Relaxed structures from a DFT study of an O vacancy holding one H in amorphous Ga-Zn oxide (Ga:Zn = 1:1)

They can include metastable forms and reference structures, such as a clean host or a free molecule. Learned potentials proposed many of the starting structures, and made any amorphous part.

A periodic cell (Ga36HO89Zn36, charge -1), relaxed in HSE06:
162
Lattice="12.65 0 0 0 12.65 0 0 0 12.65" pbc="T T T"
O 5.405 3.403 0.081
O 7.948 7.257 0.054
O 7.264 10.065 0.13
O 9.012 12.132 0.123
O 5.685 0.436 0.41
O 10.246 9.315 0.431
Zn 10.847 0.107 0.533
Ga 6.582 8.402 0.57
O 11.23 6.572 0.719
Ga 3.968 12.315 0.697
Ga 9.231 3.035 0.911
Ga 3.98 4.215 0.927
O 4.282 10.515 0.899
Zn 9.606 7.579 1.045
Zn 7.145 11.834 1.029
O 10.75 1.978 1.087
Ga 6.186 2.091 1.091
O 2.609 2.975 1.139
Zn 2.573 9.489 1.195
O 1.19 5.841 1.294
Zn 11.767 9.944 1.311
O 0.979 10.658 1.293
O 9.585 4.579 1.779
O 7.86 2.171 1.857
Ga 12.115 5.602 2.005
O 4.036 5.624 2.09
O 11.436 11.872 2.156
O 3.371 0.274 2.33
O 0.7 1.202 2.4
O 6.2 8.361 2.38
Ga 2.396 6.39 2.527
Ga 0.607 12.002 2.512
Ga 2.489 1.852 2.599
Ga 11.771 2.221 2.555
O 5.189 2.427 2.641
O 2.403 8.229 2.658
O 12.372 3.935 2.857
Zn 5.521 6.631 2.944
O 6.46 11.888 2.895
O 6.789 5.15 3.03
O 9.179 7.26 2.957
Ga 8.642 5.413 3.087
O 11.713 9.233 3.149
Zn 5.342 10.095 3.164
Zn 5.067 0.507 3.369
O 8.813 10.126 3.514
Zn 10.436 11.034 3.563
O 11.875 6.47 3.657
Zn 8.5 1.861 3.767
Ga 6.023 3.63 3.77
Zn 0.912 9.254 3.778
Ga 10.708 7.885 3.895
Zn 7.768 8.537 3.914
O 10.693 2.182 4.092
O 1.073 11.23 4.104
O 9.107 0.112 4.192
O 2.019 5.625 4.165
O 2.455 2.506 4.286
O 3.776 10.237 4.264
Ga 7.712 11.427 4.304
Zn 1.136 3.847 4.357
Zn 3.353 8.453 4.638
Zn 11.006 4.11 4.705
O 9.307 4.87 4.684
O 4.66 6.979 4.749
O 6.557 9.889 4.75
O 7.231 2.802 4.85
O 4.331 0.61 5.111
O 4.703 3.897 5.069
Zn 0.498 6.469 5.22
Zn 3.555 5.431 5.337
O 7.538 7.215 5.316
O 1.527 8.241 5.333
O 11.159 11.567 5.313
Ga 10.63 0.761 5.37
Zn 3.417 11.552 5.582
Ga 3.796 2.307 5.71
O 12.578 4.455 5.726
O 10.545 8.404 5.651
Ga 0.351 11.76 5.716
O 12.518 0.993 5.938
O 7.23 12.124 6.025
Ga 5.953 6.991 6.119
Zn 8.43 5.708 6.164
Zn 6.377 3.461 6.525
Zn 6.242 10.152 6.569
Zn 5.652 0.394 6.683
Zn 10.75 10.186 6.718
O 1.932 12.241 6.705
O 9.685 1.243 6.867
O 6.548 5.363 7.023
O 5.147 2.163 7.101
O 2.447 2.591 7.098
O 0.148 10.412 7.133
O 4.729 11.287 7.147
Ga 1.171 1.252 7.221
O 3.153 5.612 7.195
O 12.511 6.864 7.154
Ga 10.745 7.407 7.204
Zn 0.968 8.557 7.173
O 5.218 8.113 7.347
Ga 8.468 12.564 7.349
O 9.769 5.938 7.47
Zn 12.625 4.891 7.595
O 9.395 11.065 7.742
Ga 2.955 4.082 8.238
Zn 3.51 7.247 8.222
O 7.037 9.896 8.283
H 7.467 0.572 8.397
O 10.403 8.768 8.381
Zn 10.052 2.24 8.503
Ga 1.079 11.292 8.562
O 2.146 8.521 8.663
O 0.433 0.454 8.789
O 11.42 3.766 8.826
O 8.598 3.484 8.906
O 1.314 4.38 8.949
Zn 5.991 5.36 8.898
Ga 8.753 9.646 8.878
Ga 4.421 11.098 8.923
Zn 9.837 4.973 9.104
Ga 6.044 8.494 9.09
O 4.452 4.236 9.257
O 2.709 11.616 9.335
O 4.985 6.922 9.615
O 7.726 7.977 9.736
O 4.858 9.654 9.936
O 5.084 12.535 9.884
O 10.357 1.01 9.966
O 0.402 10.299 9.99
Ga 0.085 3.73 10.143
Zn 11.307 9.428 10.098
Zn 3.29 0.538 10.307
Ga 6.649 0.603 10.388
Ga 12.082 0.724 10.393
O 6.2 2.449 10.387
Ga 1.453 8.591 10.426
Ga 7.731 3.471 10.507
O 9.534 10.167 10.483
O 7.099 5.215 10.551
O 3.133 2.356 10.739
O 9.895 6.109 10.704
O 12.34 7.933 10.838
Ga 4.633 3.354 10.878
Ga 8.148 6.69 10.956
O 2.416 7.071 11.003
O 0.301 2.209 11.099
Zn 8.877 0.71 11.155
Ga 4.185 6.695 11.257
O 12.611 5.016 11.426
Ga 11.501 6.477 11.546
Zn 4.256 9.658 11.734
O 8.722 2.741 11.848
O 2.279 9.591 11.833
O 12.155 12.251 11.828
O 3.653 4.996 11.894
Zn 1.173 11.237 11.868
Zn 1.659 5.671 12.05
O 2.587 0.067 12.192
Zn 1.898 2.007 12.202
Ga 9.016 10.337 12.208
O 5.027 7.902 12.358

A periodic cell (Ga36O90Zn36), relaxed in r2SCAN:
162
Lattice="12.65 0 0 0 12.65 0 0 0 12.65" pbc="T T T"
O 5.407 3.437 0.085
O 7.913 7.267 0.064
O 7.212 10.086 0.128
Zn 10.737 0.099 0.414
O 10.154 9.356 0.441
O 5.625 0.444 0.466
Ga 6.545 8.415 0.568
O 11.201 6.611 0.702
Ga 3.927 12.307 0.681
Ga 9.154 2.98 0.833
Ga 3.971 4.238 0.918
O 4.274 10.51 0.896
O 10.674 1.947 1.034
Zn 9.569 7.599 1.042
Zn 7.077 11.86 0.991
Ga 6.133 2.101 1.093
O 2.582 3.003 1.07
Zn 2.559 9.478 1.153
Zn 11.738 9.925 1.233
O 0.94 10.636 1.234
O 1.186 5.861 1.262
O 9.45 4.585 1.621
O 7.811 2.149 1.848
Ga 12.104 5.632 1.962
O 11.354 11.867 2.046
O 4.026 5.642 2.077
O 3.334 0.271 2.33
O 0.63 1.196 2.291
O 6.181 8.37 2.385
Ga 0.528 11.996 2.427
Ga 2.403 1.833 2.472
Ga 11.7 2.215 2.492
Ga 2.386 6.414 2.505
O 2.406 8.249 2.637
O 5.119 2.466 2.655
O 12.308 3.938 2.757
Zn 5.506 6.64 2.934
O 9.146 7.234 2.947
O 6.476 11.915 2.913
Ga 8.596 5.378 3.01
O 6.729 5.133 3.098
O 11.702 9.238 3.092
Zn 5.335 10.134 3.112
Zn 5.055 0.519 3.31
Zn 10.44 11.035 3.507
O 11.862 6.469 3.632
O 8.839 10.091 3.572
Zn 8.478 1.863 3.737
Zn 0.898 9.273 3.737
Ga 5.984 3.603 3.833
Ga 10.691 7.897 3.851
Zn 7.74 8.533 3.902
O 1.036 11.255 4.026
O 10.666 2.186 4.066
O 2.016 5.618 4.141
O 9.093 0.115 4.155
O 2.315 2.52 4.152
Zn 1.029 3.901 4.226
O 3.757 10.271 4.2
Ga 7.746 11.421 4.343
O 9.222 4.776 4.612
Zn 3.367 8.475 4.596
Zn 10.947 4.103 4.731
O 4.638 6.958 4.739
O 6.532 9.93 4.721
O 7.163 2.693 4.877
O 4.364 0.706 5.118
O 4.677 3.801 5.223
Zn 0.495 6.49 5.185
Zn 3.534 5.422 5.338
O 7.531 7.25 5.336
O 1.534 8.259 5.285
O 11.161 11.586 5.262
Ga 10.596 0.766 5.356
Ga 3.572 2.32 5.483
Zn 3.412 11.531 5.549
O 10.587 8.399 5.624
O 12.547 4.44 5.681
Ga 0.357 11.794 5.661
O 12.509 1.023 5.941
Zn 8.425 5.709 6.091
Ga 5.936 6.967 6.113
O 7.378 12.056 6.166
Zn 5.73 0.303 6.452
Zn 6.529 3.388 6.615
Zn 6.257 10.069 6.553
Zn 10.79 10.152 6.628
O 1.964 12.274 6.609
O 9.66 1.245 6.869
O 6.552 5.329 6.997
O 2.583 2.532 7.069
O 12.561 6.85 7.115
Zn 0.993 8.564 7.127
O 0.172 10.423 7.079
O 4.741 11.257 7.056
Ga 1.196 1.252 7.206
O 3.132 5.635 7.186
Ga 10.782 7.371 7.161
O 9.833 5.858 7.335
O 5.202 8.117 7.323
O 5.797 1.889 7.51
Zn 12.609 4.88 7.55
Ga 8.605 12.497 7.52
O 9.533 10.976 7.771
Ga 2.972 4.098 8.216
Zn 3.498 7.274 8.201
O 7.076 9.852 8.239
Zn 10.048 2.322 8.439
O 10.419 8.644 8.411
Ga 1.079 11.258 8.539
O 2.144 8.553 8.636
O 0.515 0.451 8.775
O 8.552 3.552 8.849
O 11.388 3.831 8.804
Ga 8.785 9.555 8.841
Ga 4.432 11.113 8.849
O 1.3 4.277 8.87
Zn 6.012 5.37 8.881
O 7.888 0.442 9.138
Zn 9.81 5.045 9.053
Ga 6.047 8.494 9.075
Ga 6.22 1.202 9.16
O 4.503 4.176 9.187
O 2.709 11.566 9.303
O 4.979 6.918 9.586
O 7.722 7.943 9.715
O 5.059 12.602 9.75
O 10.463 1.09 9.853
O 4.882 9.689 9.903
O 0.383 10.295 9.973
Ga 0.055 3.736 10.116
Zn 11.298 9.419 10.082
Zn 3.26 0.501 10.289
Ga 12.136 0.731 10.357
O 6.22 2.497 10.44
Ga 1.448 8.598 10.404
O 9.522 10.135 10.45
Ga 7.758 3.518 10.498
O 7.061 5.228 10.582
O 3.163 2.343 10.692
O 9.87 6.096 10.697
Zn 8.897 0.682 10.861
Ga 4.622 3.401 10.895
O 2.404 7.057 10.944
O 12.34 7.949 10.857
Ga 8.13 6.694 10.975
O 0.306 2.228 11.087
Ga 4.177 6.713 11.232
O 12.603 5.03 11.397
Ga 11.483 6.486 11.527
Zn 4.265 9.697 11.696
O 8.673 2.592 11.761
O 2.289 9.6 11.8
Zn 1.134 11.223 11.839
O 12.12 12.243 11.784
O 3.655 4.994 11.851
Zn 1.646 5.684 12.022
Zn 1.904 2.032 12.138
Ga 8.945 10.345 12.145
O 2.549 0.065 12.168
O 4.994 7.925 12.343
O 8.868 12.207 12.51

A periodic cell (Ga36HO89Zn36, charge +1), relaxed in r2SCAN:
162
Lattice="12.65 0 0 0 12.65 0 0 0 12.65" pbc="T T T"
O 7.898 7.188 0.034
O 5.397 3.399 0.092
O 7.147 10.006 0.097
O 8.853 12.128 0.158
O 10.159 9.27 0.366
Zn 10.787 0.207 0.468
O 5.595 0.474 0.471
Ga 6.504 8.295 0.543
O 11.193 6.625 0.697
Ga 9.25 3.207 0.777
Ga 3.894 12.343 0.765
Ga 3.954 4.266 0.866
O 10.695 2.041 1.02
O 4.273 10.532 0.963
Zn 6.781 11.664 1.035
O 2.6 2.997 1.097
Zn 9.531 7.517 1.063
Ga 6.157 2.115 1.177
Zn 2.509 9.482 1.184
O 1.153 5.898 1.297
Zn 11.667 9.928 1.276
O 0.894 10.648 1.273
O 7.912 2.24 1.707
O 9.624 4.614 1.887
Ga 12.056 5.655 1.997
O 4.014 5.636 2.068
O 11.289 11.857 2.071
O 0.591 1.199 2.283
O 6.129 8.29 2.34
O 3.343 0.32 2.417
Ga 2.347 1.846 2.499
Ga 11.712 2.299 2.48
Ga 2.384 6.419 2.526
Ga 0.455 12.004 2.464
O 2.375 8.263 2.669
O 5.328 2.435 2.829
O 12.367 3.98 2.808
O 6.344 11.921 2.904
Zn 5.502 6.562 2.98
O 9.135 7.259 2.982
O 11.65 9.269 3.134
Zn 5.178 10.068 3.072
Ga 8.626 5.405 3.188
O 6.773 5.104 3.268
O 8.756 10.122 3.378
Zn 5.028 0.566 3.463
Zn 8.501 1.864 3.574
Zn 10.385 11.036 3.58
O 11.819 6.494 3.68
Zn 7.688 8.528 3.823
Zn 0.863 9.3 3.762
Ga 10.655 7.93 3.923
O 10.669 2.243 4.042
O 9.06 0.131 4.15
Ga 6.074 3.594 4.12
O 0.932 11.287 4.08
O 2.242 2.475 4.201
O 2.027 5.668 4.187
O 3.644 10.297 4.224
Ga 7.65 11.381 4.181
Zn 1.068 3.957 4.278
Zn 3.32 8.481 4.631
O 6.423 9.848 4.596
Zn 10.988 4.162 4.745
O 4.606 6.995 4.745
O 9.274 4.871 4.805
O 7.359 2.648 5.021
O 4.605 3.822 5.237
Zn 0.475 6.53 5.214
O 4.397 0.759 5.312
Ga 10.594 0.834 5.292
O 1.477 8.294 5.327
Zn 3.551 5.459 5.408
O 7.54 7.362 5.352
O 11.054 11.62 5.364
Ga 3.532 2.367 5.502
Zn 3.369 11.547 5.589
O 12.577 4.502 5.739
O 10.532 8.523 5.671
Ga 0.286 11.806 5.728
O 7.213 11.93 5.917
O 12.454 1.037 6.014
Ga 5.927 7.044 6.101
Zn 8.323 5.783 6.205
Zn 6.155 10.006 6.44
Zn 5.657 0.27 6.7
O 1.919 12.274 6.66
O 9.565 1.432 6.751
Zn 10.695 10.316 6.836
Zn 7.79 2.816 6.895
O 6.5 5.464 6.943
O 2.586 2.536 7.121
O 4.696 11.221 7.08
Ga 8.397 12.639 7.086
Ga 1.191 1.28 7.239
O 12.475 6.923 7.181
Ga 10.709 7.49 7.194
Zn 0.93 8.622 7.158
O 0.098 10.484 7.164
O 3.093 5.636 7.256
O 5.12 8.193 7.303
O 9.669 6.081 7.508
Zn 0.049 4.97 7.601
O 7.002 1.131 7.803
O 9.348 11.344 7.956
O 7.031 9.834 8.148
Zn 3.441 7.317 8.195
Ga 3 4.089 8.283
Zn 10.242 2.279 8.448
O 10.352 8.914 8.376
O 8.594 3.454 8.626
O 2.115 8.632 8.646
Ga 1.124 11.307 8.57
Zn 5.957 5.334 8.745
O 0.559 0.496 8.826
O 11.411 3.84 8.819
O 1.322 4.289 8.93
Ga 8.655 9.56 8.905
Ga 4.454 11.082 8.882
Ga 5.993 8.479 9.049
Zn 9.851 5.037 9.062
O 4.584 4.03 9.18
O 2.755 11.582 9.353
O 4.952 6.895 9.544
Ga 6.84 0.656 9.746
O 5.157 12.598 9.692
O 10.482 0.946 9.766
O 7.689 8.09 9.828
Zn 9.078 12.312 9.814
O 4.905 9.683 9.953
O 0.384 10.381 10.016
Zn 11.291 9.53 10.11
Ga 0.062 3.772 10.166
Zn 3.372 0.472 10.343
O 7.139 5.223 10.344
Ga 12.161 0.745 10.393
Ga 7.856 3.507 10.396
Ga 1.429 8.639 10.421
O 6.428 2.354 10.477
O 9.454 10.384 10.469
O 9.899 6.23 10.608
O 3.237 2.299 10.738
O 12.297 8.03 10.835
Ga 4.782 3.231 10.868
Ga 8.13 6.671 10.919
O 2.362 7.079 10.918
O 0.301 2.251 11.122
Ga 4.134 6.689 11.186
O 12.597 5.093 11.4
Ga 11.475 6.545 11.523
O 9.095 3.327 11.653
Zn 4.24 9.675 11.738
O 3.613 5.001 11.831
O 2.274 9.618 11.841
O 12.075 12.253 11.813
Zn 1.12 11.251 11.893
H 8.497 0.042 12.094
Zn 1.935 2.044 12.145
Zn 1.639 5.725 12.067
O 2.544 0.066 12.215
Ga 8.892 10.271 12.232
O 4.949 7.892 12.309

A periodic cell (Ga36HO89Zn36, charge +1), relaxed in HSE06:
162
Lattice="12.65 0 0 0 12.65 0 0 0 12.65" pbc="T T T"
O 7.892 7.192 0.028
O 5.387 3.394 0.089
O 7.153 10.004 0.108
O 8.855 12.121 0.135
O 10.154 9.266 0.369
Zn 10.784 0.214 0.464
O 5.595 0.477 0.481
Ga 6.503 8.297 0.546
O 11.187 6.597 0.689
Ga 9.239 3.203 0.782
Ga 3.896 12.346 0.766
Ga 3.948 4.266 0.861
O 10.69 2.046 1.028
O 4.266 10.54 0.953
Zn 6.785 11.67 1.034
O 2.6 2.995 1.097
Zn 9.53 7.503 1.06
Ga 6.156 2.12 1.175
Zn 2.507 9.497 1.188
O 1.158 5.905 1.3
Zn 11.654 9.929 1.291
O 0.887 10.656 1.276
O 7.908 2.224 1.701
O 9.582 4.611 1.887
Ga 12.071 5.67 1.998
O 4.009 5.635 2.062
O 11.284 11.858 2.067
O 0.586 1.2 2.291
O 6.129 8.284 2.34
O 3.345 0.332 2.408
Ga 2.34 1.846 2.496
Ga 11.71 2.304 2.48
Ga 2.388 6.424 2.527
Ga 0.443 12.006 2.464
O 2.369 8.263 2.665
O 5.342 2.437 2.828
O 12.351 3.989 2.803
O 6.347 11.916 2.907
Zn 5.495 6.558 2.984
O 9.139 7.259 2.982
O 11.644 9.273 3.141
Zn 5.186 10.069 3.09
Ga 8.616 5.41 3.194
O 6.768 5.104 3.281
O 8.762 10.125 3.398
Zn 5.028 0.572 3.454
Zn 8.495 1.855 3.574
Zn 10.381 11.054 3.587
O 11.823 6.511 3.67
Zn 7.686 8.533 3.823
Zn 0.858 9.307 3.765
Ga 10.651 7.935 3.921
O 10.681 2.236 4.045
Ga 6.075 3.593 4.123
O 0.916 11.295 4.079
O 9.064 0.131 4.158
O 2.246 2.487 4.191
O 2.031 5.671 4.184
O 3.648 10.29 4.235
Ga 7.65 11.379 4.186
Zn 1.064 3.967 4.267
Zn 3.306 8.475 4.63
O 6.43 9.856 4.606
Zn 10.981 4.162 4.727
O 9.274 4.886 4.806
O 4.603 6.995 4.753
O 7.362 2.653 5.018
O 4.602 3.812 5.23
Zn 0.471 6.532 5.208
O 4.404 0.765 5.307
Ga 10.598 0.839 5.3
O 7.525 7.368 5.349
O 1.468 8.296 5.327
Zn 3.555 5.454 5.407
O 11.059 11.633 5.37
Ga 3.528 2.363 5.494
Zn 3.382 11.549 5.596
O 12.57 4.509 5.725
O 10.529 8.52 5.669
Ga 0.287 11.816 5.73
O 7.225 11.931 5.919
O 12.455 1.039 6.028
Ga 5.923 7.042 6.106
Zn 8.322 5.806 6.204
Zn 6.164 10.005 6.451
O 1.919 12.279 6.645
Zn 5.667 0.265 6.69
O 9.564 1.424 6.756
Zn 10.7 10.317 6.835
Zn 7.794 2.788 6.898
O 6.499 5.474 6.948
O 2.591 2.529 7.115
O 4.707 11.224 7.086
Ga 8.402 12.63 7.092
Ga 1.2 1.271 7.241
O 12.466 6.923 7.176
Ga 10.708 7.493 7.19
Zn 0.923 8.621 7.159
O 0.105 10.494 7.167
O 3.107 5.632 7.258
O 5.13 8.19 7.311
O 9.66 6.098 7.513
Zn 0.039 4.966 7.588
O 7.008 1.116 7.809
O 9.35 11.337 7.955
Zn 3.447 7.315 8.206
O 7.043 9.825 8.156
Ga 3.001 4.086 8.274
O 10.351 8.911 8.373
Zn 10.239 2.285 8.458
O 8.594 3.451 8.632
O 2.102 8.615 8.65
Ga 1.117 11.306 8.58
Zn 5.949 5.334 8.749
O 0.566 0.493 8.826
O 11.41 3.85 8.817
O 1.321 4.275 8.906
Ga 8.658 9.547 8.912
Ga 4.456 11.082 8.881
Zn 9.844 5.042 9.054
Ga 5.996 8.481 9.054
O 4.575 4.031 9.186
O 2.757 11.585 9.331
O 4.955 6.898 9.554
O 5.165 12.583 9.704
Ga 6.841 0.651 9.754
O 10.496 0.945 9.761
O 7.689 8.082 9.828
Zn 9.103 12.298 9.811
O 4.904 9.684 9.947
O 0.381 10.377 10.018
Zn 11.295 9.512 10.102
Ga 0.068 3.782 10.152
Zn 3.385 0.462 10.347
O 7.148 5.218 10.34
Ga 12.17 0.756 10.391
Ga 7.854 3.503 10.397
Ga 1.427 8.636 10.424
O 6.426 2.354 10.47
O 9.452 10.367 10.472
O 9.895 6.223 10.614
O 3.248 2.291 10.737
O 12.298 8.022 10.841
Ga 4.784 3.223 10.863
Ga 8.128 6.667 10.92
O 2.372 7.09 10.929
O 0.311 2.264 11.104
Ga 4.137 6.691 11.192
O 12.609 5.103 11.378
Ga 11.473 6.536 11.518
O 9.075 3.315 11.663
Zn 4.231 9.667 11.733
O 3.614 5.011 11.838
O 2.267 9.618 11.84
O 12.088 12.276 11.813
Zn 1.12 11.254 11.9
H 8.492 0.024 12.073
Zn 1.942 2.044 12.136
Zn 1.642 5.733 12.066
O 2.554 0.066 12.211
Ga 8.891 10.261 12.233
O 4.957 7.894 12.307

A periodic cell (Ga36HO89Zn36, charge +1), relaxed in r2SCAN:
162
Lattice="12.65 0 0 0 12.65 0 0 0 12.65" pbc="T T T"
O 5.414 3.415 0.11
O 7.171 10.017 0.126
O 10.207 9.188 0.344
O 5.61 0.469 0.444
Zn 10.668 0.109 0.469
Ga 6.535 8.322 0.536
O 11.213 6.553 0.68
Ga 9.219 3.106 0.85
Ga 3.943 12.311 0.77
Ga 3.966 4.276 0.876
Zn 7.077 11.866 0.939
O 10.7 2.015 0.977
Zn 9.543 7.446 1.038
O 4.259 10.497 0.983
O 2.62 3 1.111
Ga 6.111 2.097 1.184
Zn 2.509 9.476 1.174
O 1.213 5.887 1.278
Zn 11.677 9.905 1.264
O 0.893 10.632 1.261
O 7.887 2.134 1.699
O 9.427 4.653 1.726
Ga 12.139 5.669 1.985
O 4.034 5.649 2.065
O 11.302 11.858 2.079
O 0.622 1.192 2.252
O 6.161 8.279 2.336
O 3.389 0.31 2.417
Ga 0.467 11.996 2.443
Ga 2.387 1.827 2.502
Ga 11.727 2.256 2.455
Ga 2.415 6.432 2.531
O 2.383 8.267 2.668
O 5.325 2.421 2.848
O 12.33 3.969 2.777
O 6.429 11.938 2.839
Zn 5.512 6.577 2.981
O 9.149 7.232 2.963
Zn 5.218 10.116 3.001
O 11.669 9.255 3.127
Ga 8.584 5.4 3.156
O 6.741 5.092 3.293
O 8.787 10.096 3.42
Zn 5.078 0.525 3.471
Zn 8.463 1.826 3.6
Zn 10.413 11.007 3.57
O 11.853 6.493 3.658
Zn 7.686 8.527 3.809
Zn 0.878 9.3 3.765
Ga 10.663 7.914 3.901
O 10.664 2.219 4.009
O 9.073 0.116 4.146
Ga 6.051 3.585 4.143
O 0.962 11.291 4.063
O 2.238 2.462 4.198
Zn 1.06 3.943 4.249
O 2.03 5.65 4.171
O 3.682 10.331 4.193
Ga 7.665 11.371 4.185
Zn 3.359 8.523 4.614
O 6.42 9.866 4.583
Zn 10.987 4.141 4.719
O 9.262 4.824 4.742
O 4.616 7.008 4.747
O 7.342 2.622 5.026
Zn 0.495 6.533 5.207
O 4.42 0.761 5.313
Ga 10.58 0.809 5.282
O 4.587 3.812 5.259
O 7.563 7.35 5.329
O 1.514 8.294 5.32
O 11.087 11.611 5.328
Zn 3.557 5.471 5.394
Ga 3.517 2.347 5.511
Zn 3.361 11.565 5.568
O 12.571 4.485 5.712
O 10.559 8.486 5.657
Ga 0.298 11.818 5.704
O 7.234 11.94 5.928
O 12.433 1.055 5.987
Ga 5.952 7.055 6.094
Zn 8.343 5.76 6.168
Zn 6.158 10.026 6.438
O 1.907 12.318 6.64
Zn 5.67 0.249 6.713
O 9.575 1.369 6.793
Zn 10.719 10.259 6.769
Zn 7.82 2.715 6.882
O 6.526 5.479 6.941
O 2.559 2.538 7.125
O 0.116 10.476 7.137
O 4.664 11.214 7.07
Ga 1.142 1.29 7.239
O 3.113 5.665 7.242
O 12.504 6.91 7.165
Ga 10.73 7.469 7.197
Zn 0.957 8.618 7.15
Ga 8.41 12.548 7.186
O 5.162 8.211 7.3
O 9.755 5.987 7.424
Zn 0.032 4.95 7.57
O 7.024 1.076 7.851
O 9.429 11.245 7.882
Ga 2.999 4.111 8.248
Zn 3.474 7.343 8.189
O 7.027 9.919 8.171
O 10.362 8.853 8.389
Zn 10.256 2.174 8.465
O 8.615 3.418 8.602
O 2.131 8.636 8.646
Ga 1.042 11.315 8.583
Zn 5.936 5.372 8.725
O 0.374 0.49 8.793
O 11.423 3.753 8.82
O 1.323 4.315 8.899
Ga 8.7 9.684 8.871
Ga 4.371 11.087 8.866
Zn 9.892 5.003 9.013
Ga 6.024 8.535 9.049
O 4.569 4.064 9.169
O 2.68 11.645 9.327
O 4.981 6.925 9.544
O 5.087 12.616 9.647
Ga 6.77 0.641 9.785
O 7.721 8.099 9.769
O 4.865 9.698 9.936
O 0.361 10.356 10.023
O 10.332 1.153 10.111
Ga 0.108 3.745 10.142
Zn 11.264 9.506 10.119
Ga 7.766 3.501 10.263
O 7.162 5.22 10.342
Zn 3.352 0.499 10.357
Ga 12.103 0.754 10.448
Ga 1.431 8.632 10.413
O 6.354 2.386 10.459
O 9.464 10.398 10.476
Zn 8.895 12.471 10.528
O 9.902 6.123 10.614
O 3.203 2.33 10.749
O 12.302 7.994 10.813
Ga 4.722 3.3 10.882
Ga 8.153 6.704 10.873
O 2.382 7.073 10.913
O 0.324 2.238 11.124
H 9.657 2.397 11.206
Ga 4.159 6.709 11.182
O 12.62 5.061 11.383
Ga 11.491 6.511 11.503
O 9.056 3.091 11.594
Zn 4.257 9.678 11.747
O 3.662 4.995 11.812
O 2.28 9.616 11.825
O 12.084 12.249 11.843
Zn 1.126 11.249 11.889
Zn 1.658 5.714 12.037
O 2.574 0.054 12.23
Zn 1.936 2.019 12.182
O 4.97 7.899 12.313
Ga 8.93 10.235 12.265
O 7.911 7.192 12.643
O 8.891 12.086 12.625
